Relaxed structures from a DFT study of C on Si's site near the interface of nitrided SiO2 on the polar faces of 4H-SiC

They can include metastable forms and reference structures, such as a clean host or a free molecule. Learned potentials proposed many of the starting structures, and made any amorphous part.

A periodic cell (C167H6N26O124Si243), relaxed in HSE06:
566
Lattice="10.6704 11.089 0 -11.524 11.089 0 -0.4669 -0.38 26.8402" pbc="T T T"
C -3.534 11.789 0.568
C 7.565 11.787 0.565
C 3.29 7.291 0.711
C 0.205 7.941 0.703
C -9.49 13.149 0.733
C 1.606 13.15 0.735
C 2.862 18.382 0.715
C -0.221 19.032 0.704
C -0.965 2.937 0.825
C -4.759 6.516 0.772
C -1.393 14.027 0.827
C -5.186 17.603 0.775
C 1.216 5.057 0.891
N -2.722 8.784 0.918
N 8.378 8.785 0.923
N -5.69 9.565 0.9
N 5.408 9.565 0.9
N -0.552 10.968 0.928
N 10.547 10.968 0.927
C 0.789 16.148 0.893
N -1.847 5.821 1.039
N -8.645 10.248 0.97
N 2.452 10.248 0.97
N -6.515 12.464 0.956
N 4.582 12.466 0.955
N -4.427 14.695 1.005
N 6.674 14.696 1.004
N -7.327 15.372 1.004
N 3.77 15.373 1.005
N -2.275 16.911 1.04
Si -6.069 7.854 1.311
Si 5.028 7.853 1.31
Si -1.05 9.285 1.322
Si -3.992 10.006 1.282
Si 7.106 10.006 1.282
Si -1.793 12.222 1.335
Si 9.305 12.221 1.332
Si -1.474 20.376 1.326
Si 0.768 3.33 1.447
Si 2.947 5.516 1.449
Si -3.049 7.074 1.429
Si 1.993 8.548 1.354
Si -6.956 10.757 1.392
Si 4.141 10.757 1.391
Si -9.944 11.412 1.382
Si 1.152 11.412 1.383
Si -4.842 12.991 1.381
Si 6.258 12.99 1.375
Si -7.762 13.677 1.389
Si 3.335 13.678 1.39
Si -3.476 18.164 1.431
Si 1.565 19.64 1.36
Si -2.317 4.134 1.462
Si -0.16 6.245 1.495
Si 0.34 14.421 1.45
Si -2.748 15.224 1.462
Si -5.681 15.863 1.467
Si 5.419 15.866 1.462
Si 2.521 16.607 1.451
Si -0.587 17.338 1.494
C -6.103 7.773 3.221
C 4.993 7.772 3.22
C 1.992 8.495 3.248
C -0.97 9.235 3.231
C -3.967 10.028 3.207
C 7.13 10.029 3.207
C -1.842 12.222 3.236
C 9.259 12.221 3.233
C -1.393 20.33 3.238
C 0.75 3.33 3.311
C -2.259 4.085 3.328
C 2.883 5.563 3.314
C -0.118 6.281 3.346
C -3.117 7.054 3.301
C -6.955 10.732 3.274
C 4.142 10.733 3.273
C -9.944 11.47 3.268
C 1.151 11.468 3.27
C -4.817 12.946 3.271
C 6.286 12.944 3.263
C -7.813 13.678 3.28
C 3.286 13.681 3.281
C 0.32 14.423 3.315
C -2.693 15.176 3.326
C -5.67 15.912 3.332
C 5.433 15.917 3.325
C 2.456 16.656 3.317
C -0.546 17.378 3.343
C -3.546 18.145 3.303
C 1.563 19.591 3.257
Si 0.303 1.604 3.901
Si 2.454 3.827 3.929
Si -3.536 5.326 3.942
Si 4.583 6.063 3.924
Si 1.592 6.786 3.925
Si -1.406 7.534 3.925
Si -4.397 8.297 3.878
Si 6.698 8.298 3.878
Si -7.387 9.005 3.883
Si 3.709 9.005 3.88
Si 0.722 9.738 3.889
Si -2.259 10.484 3.863
Si 8.838 10.487 3.863
Si -5.247 11.228 3.898
Si 5.85 11.229 3.896
Si -8.238 11.959 3.909
Si 2.859 11.959 3.91
Si -0.128 12.694 3.903
Si -3.12 13.441 3.911
Si 7.982 13.439 3.907
Si -6.109 14.174 3.93
Si 5.001 14.178 3.915
Si 2.027 14.92 3.931
Si -0.977 15.651 3.942
Si -3.97 16.416 3.944
Si 4.159 17.152 3.924
Si 1.164 17.88 3.929
Si -1.834 18.63 3.926
Si 0.299 20.84 3.905
Si -0.539 4.551 3.952
C 0.301 1.607 5.786
C 2.448 3.834 5.806
C -0.528 4.549 5.84
C -3.532 5.319 5.819
C 4.579 6.064 5.806
C 1.59 6.79 5.81
C -1.404 7.529 5.808
C -4.4 8.28 5.783
C 6.693 8.283 5.782
C -7.385 9.003 5.786
C 3.71 9.004 5.784
C 0.727 9.735 5.784
C -2.26 10.476 5.766
C 8.836 10.481 5.765
C -5.248 11.224 5.794
C 5.848 11.227 5.793
C -8.233 11.961 5.796
C 2.861 11.964 5.8
C -0.131 12.697 5.792
C -3.121 13.439 5.801
C 7.986 13.437 5.795
C -6.118 14.175 5.83
C 5.006 14.182 5.801
C 2.019 14.927 5.811
C -0.978 15.661 5.818
C -3.974 16.412 5.821
C 4.157 17.152 5.807
C 1.161 17.889 5.816
C -1.835 18.633 5.81
C 0.307 20.852 5.814
Si 0.766 3.306 6.446
Si -2.253 4.076 6.418
Si 2.877 5.562 6.42
Si -0.12 6.293 6.421
Si -3.114 7.046 6.427
Si -6.1 7.784 6.425
Si 4.993 7.784 6.424
Si 2.008 8.512 6.429
Si -0.978 9.253 6.418
Si -3.968 9.996 6.414
Si 7.128 9.999 6.412
Si -6.955 10.728 6.418
Si 4.14 10.73 6.42
Si -9.93 11.501 6.441
Si 1.152 11.459 6.406
Si -1.84 12.197 6.402
Si 9.264 12.197 6.398
Si -4.83 12.946 6.429
Si 6.281 12.947 6.423
Si 3.3 13.692 6.419
Si 0.307 14.426 6.418
Si -2.695 15.173 6.417
Si -5.683 15.907 6.434
Si 5.43 15.911 6.429
Si 2.45 16.658 6.424
Si -0.555 17.398 6.42
Si -3.547 18.14 6.427
Si 1.582 19.615 6.435
Si -1.402 20.358 6.424
Si -7.837 13.675 6.453
C -1.409 1.101 8.272
C -2.232 4.074 8.285
C -5.237 4.818 8.315
C 2.881 5.565 8.293
C -0.116 6.272 8.293
C -3.109 7.039 8.317
C -6.102 7.778 8.314
C 4.991 7.777 8.313
C 2.007 8.509 8.324
C -9.097 8.552 8.328
C -0.974 9.249 8.31
C -3.97 9.992 8.305
C 7.128 9.996 8.304
C -6.953 10.722 8.309
C 4.138 10.728 8.315
C 1.153 11.455 8.284
C -1.847 12.192 8.279
C -4.858 12.955 8.313
C 6.282 12.951 8.309
C 3.305 13.697 8.295
C 0.306 14.429 8.297
C -2.706 15.178 8.286
C -5.707 15.887 8.317
C 2.452 16.665 8.3
C -0.56 17.408 8.294
C -3.544 18.136 8.317
C -1.382 20.382 8.312
C 0.884 3.194 8.351
C -9.883 11.658 8.351
C -7.991 13.627 8.358
Si -0.087 -0.053 8.94
Si -0.957 2.807 8.869
Si -3.948 3.586 8.936
Si 1.197 5.051 8.894
Si -1.818 5.794 8.933
Si -4.82 6.545 8.946
Si -2.683 8.768 8.941
Si 8.421 8.785 8.94
Si -5.676 9.494 8.946
Si 5.421 9.495 8.947
Si -0.548 10.979 8.937
Si -3.557 11.719 8.935
Si 7.561 11.718 8.934
Si -6.583 12.45 8.941
Si 4.571 12.458 8.94
C -9.484 13.165 8.884
Si 1.606 13.169 8.888
Si -1.437 13.927 8.867
Si -4.407 14.678 8.937
Si 0.737 16.192 8.892
Si -2.257 16.896 8.934
Si -5.263 17.627 8.945
Si 4.095 4.297 8.954
Si -7.81 7.3 8.959
Si 3.289 7.278 8.957
Si 0.299 8.004 8.953
Si 2.427 10.235 8.956
Si -8.665 10.292 8.958
Si 3.722 15.422 8.95
Si -0.132 19.126 8.953
C -9.493 13.179 10.517
C -1.018 2.832 10.708
C 1.169 5.115 10.746
C 1.619 13.157 10.747
C -1.441 13.925 10.713
C 0.739 16.2 10.75
C -3.958 3.598 10.826
C -1.823 5.8 10.829
C -4.821 6.545 10.838
C -2.682 8.779 10.832
C -5.683 9.484 10.843
C 5.413 9.485 10.844
C -11.637 10.998 10.833
C -0.538 10.993 10.839
C -3.541 11.723 10.828
C 7.561 11.723 10.827
C -6.537 12.451 10.825
C 4.565 12.457 10.832
C -4.389 14.687 10.827
C -2.252 16.891 10.832
C -5.25 17.634 10.836
C -3.109 19.872 10.829
C -7.818 7.276 10.861
C 3.28 7.271 10.86
C 0.279 8.018 10.857
C -8.67 10.236 10.857
C 2.422 10.23 10.865
C -7.38 15.424 10.851
C 3.721 15.421 10.856
C -0.147 19.111 10.857
Si 0.743 3.326 11.075
Si 0.304 14.426 11.139
Si -1.39 1.146 11.43
Si -2.231 4.061 11.425
Si -3.104 7.047 11.43
Si -3.979 10 11.45
Si 7.118 10.002 11.449
Si -9.932 11.508 11.433
Si -1.819 12.234 11.432
Si -4.832 12.962 11.43
Si 6.273 12.963 11.436
Si -7.842 13.688 11.392
Si -2.661 15.154 11.433
Si -3.535 18.139 11.428
Si -5.23 4.822 11.475
Si 2.843 5.542 11.486
Si -0.117 6.277 11.478
Si -6.11 7.752 11.49
Si 4.985 7.752 11.489
Si -9.113 8.503 11.478
Si 1.984 8.495 11.483
Si -0.98 9.281 11.473
Si -6.957 10.726 11.455
Si 4.139 10.727 11.458
Si 1.161 11.485 11.501
Si 3.277 13.692 11.459
Si -5.663 15.912 11.47
Si 2.417 16.634 11.488
Si -0.548 17.369 11.485
Si -1.406 20.376 11.466
C 0.764 3.298 12.806
C 0.306 14.419 12.862
C -1.369 1.171 13.323
C -2.187 4.045 13.337
C -3.095 7.057 13.293
C -3.989 10.009 13.334
C 7.108 10.011 13.333
C -6.96 10.709 13.339
C 4.135 10.713 13.347
C -1.8 12.261 13.33
C -4.845 12.973 13.297
C 6.258 12.975 13.303
C -7.848 13.692 13.314
C -2.623 15.14 13.348
C -3.527 18.151 13.291
C -5.187 4.831 13.389
C 2.825 5.499 13.418
C -0.123 6.244 13.425
C -6.128 7.72 13.41
C 4.967 7.722 13.407
C -9.129 8.487 13.36
C 1.966 8.482 13.366
C -0.986 9.311 13.381
C -9.928 11.513 13.439
C 3.26 13.704 13.366
C -5.621 15.922 13.382
C 2.397 16.593 13.424
C -0.556 17.344 13.436
C -1.414 20.406 13.371
C 1.163 11.507 13.488
Si 2.216 3.727 13.845
Si -0.357 4.367 13.84
Si 0.365 1.833 13.851
Si -2.687 2.358 13.913
Si -3.424 5.328 13.912
Si -1.416 7.577 13.947
Si -7.414 8.984 13.918
Si 3.682 8.982 13.921
Si -2.298 10.555 13.939
Si 8.802 10.557 13.933
Si -5.272 11.251 13.933
Si 5.827 11.253 13.937
Si -0.071 12.931 13.885
Si -3.123 13.448 13.914
Si 1.782 14.827 13.877
Si -0.802 15.473 13.888
Si -3.86 16.423 13.912
Si -1.847 18.677 13.945
Si -6.544 5.961 14.05
Si 4.551 5.962 14.044
Si -4.396 8.263 13.961
Si 6.698 8.266 13.96
Si -10.379 9.751 14.038
Si -8.193 11.979 13.968
Si 2.907 11.98 13.999
Si -6.115 14.215 13.958
Si 4.996 14.218 13.984
Si 1.567 6.727 14.075
Si 0.718 9.742 14.061
Si 1.139 17.827 14.075
C 0.738 3.295 15.128
C 0.304 14.391 15.174
H -4.38 8.258 15.441
H 6.712 8.262 15.44
O -3.125 5.447 15.523
O -7.615 8.949 15.539
O 3.485 8.939 15.543
O -3.56 16.552 15.523
O -2.705 2.193 15.552
O -2.559 10.744 15.571
O 8.549 10.743 15.566
O -7.897 12.068 15.593
O 3.215 12.062 15.621
O -3.147 13.284 15.552
O 4.55 5.682 15.684
N -1.583 7.77 15.66
N -5.235 11.508 15.674
N 5.874 11.506 15.679
N -6.177 14.198 15.721
N 4.949 14.196 15.745
O 4.123 16.761 15.689
N -2.02 18.879 15.656
N 0.738 9.424 15.805
N 0.305 20.534 15.787
N 1.633 6.792 15.853
N 1.203 17.901 15.853
H 0.712 3.277 16.215
Si -3.615 11.849 16.179
Si 7.495 11.849 16.178
Si 2.13 8.434 16.277
Si -8.974 8.457 16.272
Si -6.485 12.561 16.265
Si 4.631 12.559 16.283
H 0.288 14.364 16.262
Si -2.095 6.312 16.419
Si -2.533 17.423 16.418
O -0.725 5.438 16.689
Si -0.613 8.771 16.688
Si -6.514 15.587 16.716
Si 4.59 15.585 16.729
O -1.162 16.551 16.689
Si -1.046 19.883 16.677
Si 0.616 6.255 17.173
Si 0.182 17.366 17.17
O -4.969 5.18 17.702
O -2.861 6.759 17.74
O 0.032 7.68 17.713
O -5.394 16.261 17.689
O -3.303 17.868 17.736
O -0.398 18.793 17.705
O 2.582 8.43 17.805
O -8.529 8.471 17.801
O -1.306 9.695 17.819
O -3.621 11.964 17.757
O 7.488 11.96 17.757
O -7.595 15.026 17.831
O 3.506 15.02 17.837
O -1.739 20.803 17.813
O -6.637 12.61 17.881
O 4.478 12.607 17.898
Si -4.208 6.347 18.515
Si -4.644 17.431 18.51
O 1.158 5.658 18.605
O 0.725 16.766 18.599
O -5.116 7.678 18.688
O 5.959 7.662 18.695
Si -7.527 13.679 18.743
Si 3.571 13.672 18.748
O 0.287 0.666 18.824
O -0.152 11.753 18.828
O 2.087 13.074 18.946
O -9.012 13.089 18.959
Si -1.082 10.475 19.211
Si -1.504 21.573 19.209
Si -8.633 8.871 19.345
Si 2.462 8.857 19.341
O -5.075 10.342 19.303
O 6.035 10.329 19.299
Si -3.904 11.468 19.257
Si 7.197 11.465 19.256
O -9.016 10.439 19.398
O 2.062 10.421 19.364
Si -9.802 11.844 19.573
Si 1.293 11.833 19.56
Si -5.56 8.84 19.726
Si 5.533 8.834 19.729
O -2.53 10.823 19.759
O 8.577 10.839 19.767
O -3.649 5.808 19.924
O -4.076 16.887 19.914
Si 0.683 6.378 20.022
O -7.15 8.767 19.96
O 3.943 8.78 19.968
Si 0.254 17.479 20.021
O -0.952 6.203 20.121
O 1.427 7.84 20.076
O -4.104 12.808 20.131
O 6.982 12.804 20.128
O -1.382 17.301 20.119
O 1 18.94 20.073
O -6.9 13.868 20.212
O 4.183 13.866 20.222
O -0.379 9.833 20.563
O -0.801 20.926 20.558
Si -2.29 5.502 20.745
Si -2.717 16.596 20.743
O -2.175 3.874 20.842
O -2.596 14.968 20.849
O -4.884 8.471 21.137
O 6.207 8.463 21.141
O -10.115 11.981 21.169
O 0.998 11.966 21.16
Si -3.185 2.696 21.325
Si -3.607 13.79 21.329
O 1.19 5.676 21.397
O 0.762 16.775 21.395
Si -6.396 13.698 21.735
Si 4.698 13.695 21.74
Si -10.889 10.7 21.827
Si 0.211 10.698 21.827
O -4.979 14.472 21.877
O 6.116 14.467 21.878
O -2.529 6.094 22.221
O -3.47 10.412 22.161
O 7.616 10.409 22.157
O -6.078 12.166 22.173
O 5.016 12.162 22.175
O -2.962 17.196 22.214
O -2.464 1.83 22.491
Si -4.476 9.207 22.497
Si 6.612 9.203 22.499
O -2.89 12.925 22.498
O -7.531 14.21 22.749
O -0.573 0.064 22.773
O -9.835 9.939 22.796
O 1.259 9.936 22.802
O -0.993 11.169 22.771
O 3.569 14.207 22.759
Si 1.294 5.78 23.001
Si -2.551 11.424 23.005
Si 8.54 11.417 23.001
Si 0.867 16.872 23
O -5.753 9.819 23.265
O 5.335 9.815 23.267
O -3.748 8.143 23.421
O 7.341 8.144 23.429
O 1.843 4.367 23.524
Si -3.362 6.592 23.489
O 2.34 6.916 23.465
Si -6.228 11.328 23.548
O 1.416 15.457 23.517
Si -3.79 17.684 23.49
O 1.912 18.007 23.468
Si 4.865 11.326 23.551
O -4.697 5.701 23.692
O -5.121 16.787 23.695
O -0.089 6.108 23.76
O -0.516 17.197 23.759
O -7.788 11.303 23.881
O 3.306 11.304 23.886
Si 3.19 3.662 24.03
Si 2.761 14.754 24.034
Si -9.059 10.368 24.159
Si 2.036 10.366 24.163
O -2.902 11.108 24.57
O 8.19 11.103 24.567
O -6.515 7.32 24.694
O 4.584 7.316 24.694
O 4.197 4.682 24.778
Si -5.806 5.867 24.842
Si 5.292 5.863 24.844
O -2.452 6.535 24.804
Si -8.109 7.528 24.805
Si 2.989 7.526 24.802
O -5.377 11.957 24.796
O 5.718 11.954 24.797
O 3.766 15.777 24.78
O -2.878 17.625 24.802
O -8.541 9.06 24.926
O 2.556 9.057 24.928
Si -0.97 6.046 25.114
O -10.005 11.234 25.132
O 1.09 11.234 25.136
O -8.875 13.634 25.069
O 2.217 13.638 25.073
Si -1.396 17.137 25.114
O -0.045 2.171 25.237
O -0.474 13.26 25.24
O -2.816 2.358 25.372
O -3.244 13.452 25.376
O -1.122 4.47 25.495
Si 7.181 11.949 25.526
Si -3.916 11.953 25.528
O -1.547 15.562 25.497
Si 1.434 1.662 25.694
Si 1.004 12.751 25.697
Si -1.358 2.91 25.848
Si -1.786 14.002 25.851
O 2.544 6.721 26.146
O -4.995 5.874 26.232
O -0.3 7.135 26.151
O -5.424 16.958 26.235
O 2.115 17.815 26.151
O -0.727 18.228 26.15
H 0.786 4.685 26.642
H 0.36 15.774 26.644
